Relaxed structures from a DFT study of an O vacancy near the interface of monoclinic ZrO2(001) on amorphous SiO2

They can include metastable forms and reference structures, such as a clean host or a free molecule. Learned potentials proposed many of the starting structures, and made any amorphous part.

A reaction's end (HO177Si39Zr50, charge +1), relaxed in r2SCAN:
267
Lattice="11.5549 0 0 0.1303 11.6515 0 0 0 26.6745" pbc="T T T"
O 10.621 1.865 0.113
O 0.562 4.128 0.06
O 2.937 8.713 0.102
O 8.055 8.919 0.095
O 3.503 11.428 0.061
O 1.209 6.815 0.228
O 6.265 4.192 0.301
O 2.834 2.308 0.496
O 9.777 5.383 0.531
O 0.638 9.403 0.502
O 7.546 0.301 0.601
Zr 5.782 11.505 0.633
O 5.517 7.08 0.788
Zr 3.586 6.836 1.012
Zr 10.124 9.099 0.981
Zr 0.835 2.273 1.236
Zr 7.875 4.547 1.231
Zr 9.232 0.806 1.396
Zr 4.811 3.224 1.365
Zr 2.473 10.203 1.544
Zr 0.173 5.646 1.588
Zr 6.912 8.07 1.659
O 1.243 0.339 1.79
O 8.436 2.742 1.837
O 3.709 4.931 1.786
O 5.964 9.841 1.897
O 10.79 7.447 2.043
O 5.552 1.493 2.363
O 10.245 10.809 2.423
O 7.846 6.243 2.467
O 0.957 3.838 2.562
O 3.358 8.473 2.594
O 8.734 8.757 2.74
O 10.95 1.781 2.771
O 6.396 4.074 2.838
O 1.786 6.347 2.819
O 3.937 11.082 2.788
O 3.589 2.885 3.236
O 10.432 5.177 3.242
O 8.213 0.579 3.279
O 1.287 9.838 3.28
O 5.971 7.675 3.507
Zr 0.266 0.031 3.681
Zr 7.252 2.346 3.702
Zr 2.702 4.673 3.722
Zr 9.623 7.06 3.737
Zr 4.932 9.463 3.761
Zr 4.053 1.092 4.023
Zr 1.832 8.033 4.135
Zr 8.795 10.426 4.101
Zr 10.992 3.413 4.169
Zr 6.42 5.771 4.167
O 2.001 0.816 4.44
O 4.412 5.459 4.506
O 6.774 10.125 4.507
O 8.984 3.042 4.582
O 11.372 7.616 4.625
O 5.943 1.37 5.057
O 1.348 3.699 5.131
O 8.318 6.016 5.136
O 10.672 10.674 5.077
O 3.711 8.355 5.185
O 11.298 1.513 5.393
O 6.717 3.852 5.414
O 2.134 6.156 5.445
O 9.091 8.493 5.426
O 4.474 10.845 5.379
O 3.664 2.122 5.929
O 1.42 9.1 5.941
O 8.399 11.503 5.935
O 10.621 4.506 5.974
O 6.047 6.721 6.073
Zr 1.659 1.786 6.321
Zr 6.396 11.096 6.322
Zr 8.601 4.134 6.383
Zr 4.006 6.466 6.402
Zr 10.998 8.733 6.391
Zr 10.03 0.46 6.744
Zr 5.406 2.821 6.722
Zr 0.819 5.148 6.802
Zr 7.797 7.46 6.806
Zr 3.177 9.778 6.762
O 2.199 11.574 7.076
O 4.466 4.631 7.172
O 6.872 9.279 7.183
O 9.205 2.356 7.296
O 11.497 6.974 7.333
O 6.33 1.127 7.702
O 11.006 10.418 7.68
O 1.688 3.442 7.751
O 8.671 5.771 7.791
O 4.07 8.087 7.81
O 0.159 1.33 8.038
O 7.138 3.695 8.02
O 4.893 10.66 7.976
O 2.514 6.019 8.08
O 9.489 8.295 8.136
O 8.888 0.111 8.56
O 4.364 2.513 8.574
O 2.043 9.418 8.552
O 11.231 4.773 8.676
O 6.73 7.157 8.715
Zr 1.161 11.247 8.942
Zr 8.04 1.945 8.976
Zr 3.413 4.316 9
Zr 5.75 8.949 9.007
Zr 10.394 6.646 9.147
Zr 4.848 0.67 9.295
Zr 0.214 2.962 9.409
Zr 7.203 5.32 9.413
Zr 9.457 9.968 9.413
Zr 2.559 7.662 9.495
O 2.82 0.333 9.66
O 5.203 5.025 9.89
O 7.474 9.614 9.873
O 0.573 7.214 10.075
O 9.774 2.256 10.217
O 11.305 10.393 10.248
O 6.724 0.911 10.322
O 2.072 3.285 10.324
O 9.067 5.522 10.402
O 4.467 7.889 10.45
O 7.457 3.434 10.555
O 5.188 10.387 10.608
O 0.59 1.112 10.653
O 2.922 5.702 10.66
O 9.865 8.079 10.939
O 4.473 1.694 11.099
O 2.117 8.986 11.154
O 9.034 11.087 11.232
O 11.374 3.97 11.295
Zr 2.516 1.33 11.487
Zr 9.32 3.864 11.599
O 6.839 6.299 11.609
Zr 10.606 0.278 11.74
Zr 4.839 6.051 11.661
Zr 7.087 10.598 11.74
Zr 6.322 2.273 11.893
Zr 0.211 8.391 11.878
Zr 1.615 4.702 12.047
Zr 3.836 9.642 11.988
O 2.82 11.293 12.38
O 5.192 3.981 12.534
O 1.554 6.918 12.601
Zr 8.504 7.215 12.572
O 7.605 8.952 12.61
O 11.377 10.3 12.726
O 2.66 2.993 12.873
O 7.239 0.678 12.971
O 8.024 2.965 13.003
O 9.518 5.149 13.137
O 4.033 7.838 13.063
O 5.346 10.726 13.186
O 3.411 5.446 13.277
O 10.682 7.275 13.421
O 0.355 0.756 13.486
O 4.932 1.79 13.624
Si 4.115 3.294 13.579
Si 2.808 6.916 13.638
Si 8.533 1.522 13.73
O 0.52 4.867 13.685
H 0.363 1.475 14.13
Si 10.76 5.718 14.052
O 1.477 9.438 14.135
Si 4.972 0.244 14.29
Si 0.46 10.823 14.269
O 8.136 6.971 14.517
O 3.529 0.082 14.946
O 10.599 10.491 15.033
O 3.977 3.669 15.099
O 2.386 7.239 15.162
O 8.116 1.694 15.336
O 6.015 0.245 15.5
O 10.6 5.429 15.634
Si 1.778 8.688 15.581
O 1.239 11.488 15.625
Si 8.23 7.39 16.07
Si 2.736 11.202 16.148
O 9.245 8.635 16.246
Si 6.838 1.38 16.314
Si 10.55 9.544 16.342
O 2.88 9.588 16.343
O 0.372 8.65 16.352
O 5.923 2.715 16.586
Si 4.539 3.578 16.606
O 6.764 7.781 16.577
O 4.691 5.121 17.041
O 8.757 6.256 17.127
Si 10.237 5.616 17.212
O 3.03 0.257 17.515
O 3.357 2.885 17.458
O 7.193 0.721 17.747
O 4.505 7.734 17.724
O 10.491 10.446 17.66
O 11.385 6.579 17.83
Si 6.016 8.341 17.883
O 6.303 9.928 17.916
O 2.451 6.096 18.141
Si 4.06 6.204 18.076
O 10.219 4.349 18.256
Si 2.908 1.628 18.361
Si 7.051 11.109 18.749
O 1.372 1.749 18.828
Si 1.046 6.4 18.887
Si 10.128 10.676 19.208
O 6.553 7.766 19.311
O 8.508 10.709 19.366
O 4.756 5.822 19.486
O 3.939 1.577 19.583
O 10.726 0.392 19.659
O 1.221 7.758 19.721
Si 10.793 4.298 19.809
O 0.612 5.167 19.845
O 6.007 11.437 19.939
Si 0.332 1.444 20.04
O 10.778 9.478 20.09
Si 6.044 6.508 20.185
O 11.111 2.818 20.333
O 7.276 5.486 20.353
O 1.802 10.163 20.527
Si 0.68 8.978 20.603
Si 4.806 0.752 20.661
O 9.739 4.904 20.877
O 1.2 0.936 21.326
O 5.733 1.807 21.448
Si 8.283 5.027 21.535
O 3.831 11.6 21.569
O 5.51 6.918 21.666
Si 2.235 11.267 21.652
O 7.73 3.59 22.11
O 5.226 4.281 22.096
O 0.55 8.53 22.157
Si 6.219 3.029 22.361
Si 5.077 5.772 22.721
O 8.301 6.176 22.708
O 1.805 10.632 23.103
O 3.584 5.904 23.257
Si 0.803 9.388 23.499
O 6.066 2.453 23.88
O 6.062 5.884 24.005
Si 7.478 6.634 24.042
O 10.949 9.911 24.072
O 7.249 8.214 24.293
O 10.239 0.709 24.401
O 1.757 4.657 24.439
O 11.327 3.017 24.483
O 8.424 10.476 24.543
O 3.56 1.45 24.626
Si 3.254 5.179 24.67
O 1.391 8.436 24.663
O 10.857 5.559 24.814
Si 4.851 2.434 24.922
Si 9.942 10.863 24.871
O 4.209 3.907 25.019
Si 0.358 4.385 25.121
Si 11.208 1.633 25.262
O 8.279 6.074 25.347
Si 7.409 9.47 25.319
O 1.156 1.087 25.711
O 6.074 10.264 25.747
Si 9.819 6.276 25.821
O 3.471 6.199 25.852
Si 2.791 1.105 26.013
O 10.262 7.789 26.068
Si 1.435 8.291 26.261
O 5.3 1.844 26.385
O 10.083 10.871 26.496

A reaction's end (HO177Si39Zr50, charge +1), relaxed in r2SCAN:
267
Lattice="11.5549 0 0 0.1303 11.6515 0 0 0 26.6745" pbc="T T T"
O 0.56 4.115 0.044
O 10.605 1.847 0.095
O 2.914 8.706 0.091
O 8.032 8.918 0.097
O 3.486 11.411 0.066
O 1.197 6.802 0.207
O 6.209 4.186 0.292
O 2.806 2.288 0.497
O 9.764 5.345 0.545
O 0.612 9.384 0.494
O 7.52 0.272 0.608
Zr 5.751 11.486 0.64
O 5.493 7.061 0.775
Zr 3.561 6.819 0.975
Zr 10.096 9.084 0.97
Zr 0.809 2.252 1.228
Zr 7.83 4.53 1.208
Zr 9.205 0.794 1.389
Zr 4.772 3.211 1.377
Zr 2.441 10.182 1.543
Zr 0.153 5.629 1.579
Zr 6.882 8.055 1.652
O 1.213 0.319 1.791
O 8.386 2.72 1.809
O 3.658 4.918 1.769
O 5.922 9.818 1.893
O 10.757 7.427 2.026
O 5.516 1.469 2.373
O 10.212 10.79 2.415
O 7.812 6.22 2.451
O 0.923 3.813 2.555
O 3.323 8.446 2.585
O 8.7 8.739 2.726
O 10.915 1.759 2.762
O 6.353 4.054 2.821
O 1.74 6.327 2.822
O 3.899 11.057 2.795
O 3.551 2.866 3.242
O 10.416 5.163 3.241
O 8.191 0.565 3.286
O 1.253 9.816 3.277
O 5.94 7.653 3.502
Zr 0.223 0.005 3.678
Zr 7.202 2.321 3.691
Zr 2.654 4.652 3.722
Zr 9.584 7.035 3.715
Zr 4.89 9.435 3.763
Zr 4.009 1.066 4.029
Zr 1.799 8.009 4.13
Zr 8.75 10.4 4.097
Zr 10.95 3.39 4.159
Zr 6.372 5.744 4.153
O 1.956 0.782 4.448
O 8.935 3.052 4.535
O 4.367 5.432 4.5
O 6.727 10.111 4.498
O 11.333 7.605 4.599
O 5.901 1.339 5.059
O 1.308 3.667 5.133
O 8.272 5.987 5.12
O 10.63 10.643 5.08
O 3.672 8.326 5.185
O 11.247 1.48 5.394
O 6.66 3.819 5.396
O 2.092 6.124 5.447
O 9.039 8.458 5.395
O 4.427 10.815 5.386
O 3.613 2.084 5.935
O 1.379 9.069 5.944
O 10.575 4.46 5.97
O 8.355 11.441 5.954
O 6 6.675 6.069
Zr 1.607 1.742 6.332
Zr 6.345 11.07 6.327
Zr 8.548 4.116 6.351
Zr 3.96 6.427 6.406
Zr 10.952 8.693 6.362
Zr 5.347 2.795 6.719
Zr 9.983 0.425 6.751
Zr 0.778 5.098 6.801
Zr 7.75 7.425 6.784
Zr 3.132 9.748 6.773
O 2.154 11.542 7.103
O 9.09 2.299 7.203
O 4.408 4.591 7.182
O 6.81 9.236 7.165
O 11.431 6.918 7.283
O 6.267 1.101 7.703
O 10.956 10.369 7.697
O 1.649 3.392 7.763
O 8.623 5.739 7.782
O 4.028 8.048 7.81
O 0.104 1.284 8.044
O 7.071 3.694 7.999
O 4.848 10.63 7.99
O 2.466 5.973 8.089
O 9.44 8.263 8.062
O 8.865 0.093 8.598
O 4.315 2.475 8.59
O 2.007 9.383 8.564
O 11.188 4.718 8.662
O 6.688 7.124 8.713
Zr 7.957 1.96 8.906
Zr 3.344 4.263 9.025
Zr 5.719 8.914 8.999
Zr 1.102 11.206 8.977
Zr 10.322 6.578 9.093
Zr 4.776 0.641 9.328
Zr 0.161 2.91 9.428
Zr 7.115 5.289 9.434
Zr 9.464 9.883 9.354
Zr 2.511 7.618 9.487
O 2.757 0.29 9.703
O 7.459 9.611 9.847
O 5.124 4.978 9.918
O 9.696 2.374 10.02
O 0.527 7.141 9.985
O 6.728 0.856 10.33
O 11.288 10.237 10.282
O 2.028 3.213 10.36
O 8.983 5.493 10.414
O 4.424 7.833 10.453
O 7.353 3.39 10.557
O 5.161 10.328 10.607
O 0.5 0.991 10.694
O 2.855 5.651 10.7
H 8.551 0.302 10.758
O 9.764 7.996 10.788
O 4.434 1.626 11.138
O 2.062 8.931 11.167
O 9.006 11.156 11.202
O 11.332 3.929 11.303
Zr 9.284 3.799 11.543
Zr 2.406 1.265 11.569
O 6.75 6.234 11.611
Zr 4.751 5.997 11.707
Zr 0.095 8.289 11.775
Zr 6.988 10.501 11.757
Zr 6.288 2.196 11.912
Zr 3.797 9.559 11.964
Zr 1.581 4.642 12.11
Zr 10.912 11.622 12.058
O 2.938 11.25 12.407
Zr 8.472 7.108 12.509
O 7.651 8.895 12.541
O 5.154 3.87 12.624
O 1.474 6.92 12.638
O 11.016 9.883 12.796
O 8.105 2.767 12.923
O 2.638 2.941 12.905
O 7.202 0.56 12.975
O 9.393 5.021 13.144
O 3.998 7.806 13.069
O 5.382 10.564 13.203
O 3.328 5.464 13.346
O 10.57 7.122 13.28
O 0.599 0.698 13.401
Si 4.093 3.114 13.63
Si 8.577 1.335 13.697
O 4.835 1.595 13.686
O 0.441 4.811 13.698
Si 2.729 6.95 13.663
Si 10.646 5.617 14.018
Si 5.024 0.05 14.349
O 1.555 9.939 14.393
O 8.137 6.974 14.476
Si 0.793 11.394 14.703
O 3.948 3.564 15.127
O 2.295 7.485 15.127
O 3.854 11.25 15.149
O 10.846 11.066 15.239
O 8.205 1.606 15.3
O 6.128 0.18 15.497
O 10.463 5.377 15.605
Si 1.625 8.875 15.641
O 9.067 9.125 15.655
Si 8.322 7.693 15.904
O 1.467 0.373 15.968
O 11.649 8.708 16.114
Si 10.431 9.798 16.169
Si 6.924 1.344 16.287
O 6.023 2.704 16.493
O 6.868 7.886 16.549
Si 2.921 11.203 16.454
Si 4.642 3.571 16.581
O 2.528 9.645 16.759
O 4.804 5.141 16.921
O 9.156 6.914 17.082
Si 10.367 5.846 17.156
O 3.537 2.924 17.554
O 0.217 6.52 17.585
O 3.458 0.274 17.718
O 10.263 10.328 17.661
O 7.243 0.745 17.758
O 4.655 7.726 17.751
Si 6.158 8.355 17.909
O 6.395 9.944 17.991
Si 4.257 6.174 18.055
O 10.122 4.697 18.309
O 2.673 6.057 18.269
Si 3.1 1.679 18.469
O 1.521 1.686 18.775
Si 1.216 6.415 18.849
Si 7.079 11.17 18.805
Si 10.113 10.696 19.212
O 6.729 7.734 19.306
O 5.038 5.704 19.388
O 10.807 0.402 19.504
O 8.514 10.824 19.503
O 1.254 7.813 19.641
O 4 1.775 19.789
Si 10.82 4.405 19.782
O 0.651 5.251 19.822
Si 0.39 1.468 19.921
O 5.97 11.502 19.931
O 11.16 2.861 20.071
O 10.807 9.523 20.093
Si 6.222 6.466 20.171
O 7.464 5.478 20.412
O 1.83 10.2 20.51
Si 0.718 9.006 20.567
Si 4.839 0.801 20.761
O 9.877 4.856 21.021
O 1.179 0.978 21.273
O 5.854 1.724 21.604
Si 8.404 5.005 21.637
O 5.569 6.863 21.611
Si 2.216 11.315 21.641
O 3.82 11.638 21.605
O 5.298 4.234 22.076
O 0.593 8.535 22.117
O 7.812 3.58 22.208
Si 6.301 3.014 22.442
Si 5.111 5.732 22.675
O 8.371 6.164 22.798
O 1.751 10.678 23.083
O 3.607 5.855 23.191
Si 0.785 9.399 23.468
O 6.107 2.508 23.979
O 6.064 5.863 23.982
O 10.908 9.886 24.026
Si 7.471 6.617 24.084
O 7.232 8.197 24.313
O 10.233 0.691 24.385
O 1.721 4.722 24.408
O 11.354 2.992 24.466
O 8.398 10.47 24.535
O 3.568 1.437 24.633
Si 3.239 5.191 24.627
O 1.373 8.459 24.646
O 10.795 5.513 24.813
Si 9.923 10.846 24.849
Si 4.838 2.444 24.953
O 4.153 3.899 25.015
Si 0.344 4.378 25.108
Si 11.204 1.611 25.248
Si 7.387 9.467 25.322
O 8.223 6.053 25.421
O 1.147 1.055 25.703
O 6.048 10.256 25.744
O 3.471 6.23 25.793
Si 9.786 6.243 25.84
Si 2.78 1.086 26.011
O 10.233 7.758 26.063
Si 1.413 8.284 26.243
O 5.266 1.837 26.416
O 10.068 10.851 26.474

A reaction's end (HO177Si39Zr50, charge +1), relaxed in r2SCAN:
267
Lattice="11.5549 0 0 0.1303 11.6515 0 0 0 26.6745" pbc="T T T"
O 0.559 4.115 0.04
O 10.607 1.845 0.089
O 2.913 8.707 0.082
O 8.033 8.917 0.093
O 3.491 11.414 0.059
O 1.199 6.8 0.205
O 6.219 4.191 0.296
O 2.809 2.293 0.491
O 9.761 5.345 0.537
O 0.612 9.384 0.491
O 7.518 0.273 0.605
Zr 5.748 11.487 0.654
O 5.498 7.067 0.759
Zr 3.569 6.823 0.973
Zr 10.098 9.081 0.971
Zr 0.811 2.252 1.225
Zr 7.839 4.526 1.217
Zr 9.206 0.79 1.386
Zr 4.781 3.212 1.38
Zr 2.447 10.182 1.539
Zr 0.157 5.629 1.579
Zr 6.888 8.047 1.652
O 1.22 0.32 1.783
O 8.395 2.715 1.811
O 3.671 4.924 1.768
O 5.934 9.812 1.891
O 10.762 7.425 2.024
O 5.523 1.467 2.37
O 10.217 10.786 2.409
O 7.817 6.216 2.454
O 0.929 3.813 2.55
O 3.328 8.444 2.576
O 8.706 8.733 2.724
O 10.919 1.758 2.753
O 6.362 4.047 2.829
O 1.744 6.324 2.822
O 3.914 11.057 2.778
O 3.557 2.864 3.233
O 10.42 5.162 3.237
O 8.197 0.561 3.281
O 1.262 9.817 3.272
O 5.939 7.642 3.494
Zr 0.231 0.006 3.671
Zr 7.215 2.317 3.699
Zr 2.663 4.652 3.721
Zr 9.593 7.034 3.721
Zr 4.897 9.431 3.757
Zr 4.02 1.065 4.025
Zr 1.804 8.009 4.132
Zr 8.755 10.396 4.093
Zr 10.958 3.389 4.157
Zr 6.385 5.74 4.162
O 1.97 0.778 4.44
O 8.947 3.046 4.538
O 4.379 5.416 4.507
O 6.734 10.105 4.487
O 11.341 7.605 4.601
O 5.912 1.334 5.056
O 1.319 3.667 5.127
O 8.286 5.985 5.122
O 10.639 10.642 5.07
O 3.681 8.322 5.179
O 11.261 1.481 5.373
O 6.677 3.813 5.412
O 2.105 6.124 5.447
O 9.05 8.459 5.396
O 4.435 10.814 5.373
O 3.628 2.091 5.926
O 1.386 9.075 5.939
O 8.361 11.434 5.939
O 10.587 4.453 5.972
O 6.013 6.672 6.065
Zr 1.621 1.749 6.318
Zr 6.352 11.063 6.322
Zr 8.562 4.098 6.371
Zr 3.975 6.413 6.409
Zr 10.957 8.704 6.37
Zr 9.991 0.428 6.73
Zr 5.367 2.781 6.732
Zr 0.787 5.105 6.802
Zr 7.767 7.419 6.788
Zr 3.147 9.741 6.764
O 6.803 9.22 7.144
O 2.186 11.549 7.096
O 9.093 2.283 7.204
O 4.439 4.589 7.199
O 11.446 6.928 7.282
O 6.272 1.082 7.702
O 10.978 10.384 7.691
O 1.666 3.397 7.756
O 8.635 5.73 7.782
O 4.04 8.04 7.804
O 0.125 1.299 8.008
O 7.093 3.662 8.029
O 4.848 10.622 7.976
O 2.486 5.967 8.093
O 9.451 8.272 8.074
O 8.877 0.088 8.556
O 4.31 2.46 8.587
O 2.029 9.379 8.558
O 11.208 4.731 8.659
O 6.689 7.102 8.706
Zr 1.123 11.211 8.94
Zr 7.992 1.907 8.952
Zr 3.357 4.254 9.03
Zr 5.717 8.899 8.98
Zr 10.336 6.597 9.09
Zr 4.775 0.626 9.328
Zr 0.185 2.916 9.405
Zr 7.12 5.271 9.428
Zr 9.461 9.932 9.387
Zr 2.529 7.62 9.489
O 2.765 0.263 9.726
O 7.472 9.579 9.792
O 5.137 4.949 9.936
O 9.729 2.422 9.987
O 0.554 7.135 9.982
O 6.684 0.858 10.323
O 11.351 10.187 10.266
O 2.037 3.201 10.363
O 8.99 5.501 10.405
O 4.455 7.812 10.453
O 0.491 0.975 10.631
O 7.37 3.376 10.59
O 5.192 10.32 10.575
O 2.87 5.639 10.713
O 9.793 7.966 10.813
O 4.421 1.645 11.15
O 2.115 8.911 11.179
O 9.044 11.058 11.199
O 11.355 3.947 11.3
Zr 9.316 3.826 11.515
Zr 2.367 1.234 11.578
O 6.766 6.2 11.614
Zr 4.769 5.998 11.711
Zr 7.106 10.513 11.665
Zr 0.133 8.264 11.781
Zr 6.261 2.195 11.885
Zr 10.873 11.515 11.916
Zr 3.862 9.559 11.96
Zr 1.599 4.636 12.117
O 3.009 11.251 12.431
Zr 8.488 7.115 12.481
O 7.603 8.848 12.494
O 5.167 3.853 12.665
O 1.5 6.901 12.658
O 11.092 9.846 12.81
O 8.181 2.748 12.934
O 2.637 2.922 12.902
O 7.212 0.572 12.995
O 9.403 5.012 13.147
O 4.028 7.8 13.076
O 5.473 10.568 13.164
O 0.596 0.678 13.284
O 10.594 7.113 13.297
O 3.353 5.457 13.371
Si 8.622 1.277 13.532
Si 4.084 3.084 13.634
O 4.847 1.578 13.705
O 0.451 4.795 13.714
Si 2.76 6.949 13.675
Si 10.656 5.61 14.016
Si 5.095 0.027 14.312
O 1.597 9.935 14.366
O 8.167 6.996 14.473
Si 0.834 11.401 14.599
O 3.875 3.497 15.141
O 2.322 7.5 15.139
O 3.995 11.136 15.167
O 10.911 11.108 15.238
O 6.227 0.234 15.458
O 8.176 1.744 15.487
O 10.442 5.341 15.609
Si 1.64 8.895 15.629
O 9.09 9.177 15.638
O 1.575 0.433 15.802
H 8.791 2.417 15.812
Si 8.346 7.738 15.88
O 0.107 8.731 16.106
Si 10.462 9.838 16.153
Si 6.782 1.372 16.426
Si 2.961 11.223 16.386
O 6.894 7.933 16.538
O 5.914 2.727 16.582
Si 4.521 3.603 16.601
O 2.503 9.698 16.759
O 4.723 5.177 16.865
Si 10.37 5.87 17.141
O 9.182 6.961 17.063
O 3.482 0.341 17.635
O 3.436 2.998 17.617
O 0.226 6.531 17.567
O 10.261 10.382 17.644
O 4.655 7.749 17.72
O 7.132 0.779 17.871
Si 6.156 8.371 17.89
Si 4.242 6.205 18.033
O 6.354 9.966 17.993
O 10.111 4.717 18.294
O 2.669 6.093 18.291
Si 3.065 1.678 18.464
O 1.491 1.607 18.778
Si 1.205 6.444 18.848
Si 7.027 11.143 18.875
Si 10.092 10.7 19.207
O 5.063 5.704 19.328
O 6.723 7.751 19.289
O 10.745 0.421 19.535
O 8.489 10.803 19.5
O 1.241 7.844 19.632
O 3.989 1.737 19.769
Si 10.811 4.426 19.771
O 0.632 5.282 19.818
Si 0.357 1.464 19.935
O 11.163 2.881 20.035
O 5.93 11.433 20.018
Si 6.219 6.474 20.147
O 10.789 9.526 20.076
O 7.463 5.492 20.394
O 1.8 10.232 20.522
Si 0.701 9.025 20.569
Si 4.807 0.795 20.791
O 9.866 4.858 21.01
O 1.134 0.998 21.299
O 3.645 0.02 21.648
O 5.836 1.743 21.583
Si 8.394 5.018 21.628
O 5.541 6.865 21.575
Si 2.176 11.336 21.668
O 5.287 4.247 22.061
O 0.574 8.544 22.113
O 7.798 3.592 22.192
Si 6.287 3.027 22.433
Si 5.099 5.745 22.66
O 8.365 6.183 22.779
O 1.712 10.687 23.1
O 3.599 5.866 23.183
Si 0.758 9.396 23.477
O 6.101 2.511 23.965
O 6.062 5.883 23.956
O 10.877 9.871 24.024
Si 7.471 6.634 24.074
O 7.23 8.212 24.304
O 10.241 0.686 24.378
O 1.722 4.72 24.402
O 11.356 2.99 24.461
O 8.381 10.488 24.539
O 3.568 1.444 24.629
Si 3.237 5.196 24.623
O 1.359 8.455 24.643
O 10.795 5.512 24.806
Si 9.911 10.849 24.852
Si 4.838 2.45 24.952
O 4.16 3.908 24.999
Si 0.344 4.376 25.105
Si 11.208 1.609 25.245
Si 7.379 9.476 25.326
O 8.227 6.061 25.399
O 1.151 1.055 25.697
O 3.47 6.234 25.786
Si 9.787 6.244 25.833
O 6.038 10.258 25.75
Si 2.783 1.09 26.009
O 10.236 7.757 26.06
Si 1.411 8.282 26.243
O 5.27 1.846 26.412
O 10.065 10.851 26.473
